Relaxed structures: LiLaPbP2

A uniaxial stress strained LiLaPbP2 along [100]. Positive strain is tensile. Indices refer to the conventional cell of the ordered crystal (Pmmm). On the tetragonal axes of the simpler crystal in which Li and Pb aren't told apart, [100] is of the type <100>. The atoms and the rest of the lattice relaxed, so that the only stress is the imposed one.

LiLaPbP2 (Pmmm), -0.75% uniaxial strain along [100], relaxed in PBE (VASP):
{"group": "Pmmm", "cell": {"a": 4.05, "b": 4.188, "c": 6.506}, "sites": [["La", "1d", 0.5, 0, 0.5], ["Li", "1f", 0.5, 0.5, 0], ["P", "2r", 0, 0.5, 0.3251], ["Pb", "1a", 0, 0, 0]]}

LiLaPbP2 (Pmmm), +0.75% uniaxial strain along [100], relaxed in PBE (VASP):
{"group": "Pmmm", "cell": {"a": 4.111, "b": 4.164, "c": 6.511}, "sites": [["La", "1d", 0.5, 0, 0.5], ["Li", "1f", 0.5, 0.5, 0], ["P", "2r", 0, 0.5, 0.3256], ["Pb", "1a", 0, 0, 0]]}

LiLaPbP2 (Pmmm), +1.5% uniaxial strain along [100], relaxed in PBE (VASP):
{"group": "Pmmm", "cell": {"a": 4.141, "b": 4.152, "c": 6.513}, "sites": [["La", "1d", 0.5, 0, 0.5], ["Li", "1f", 0.5, 0.5, 0], ["P", "2r", 0, 0.5, 0.3259], ["Pb", "1a", 0, 0, 0]]}

LiLaPbP2 (Pmmm), +1.5% uniaxial strain along [100], other dimensions held, relaxed in PBE (VASP):
{"group": "Pmmm", "cell": {"a": 4.141, "b": 4.176, "c": 6.509}, "sites": [["La", "1d", 0.5, 0, 0.5], ["Li", "1f", 0.5, 0.5, 0], ["P", "2r", 0, 0.5, 0.3258], ["Pb", "1a", 0, 0, 0]]}
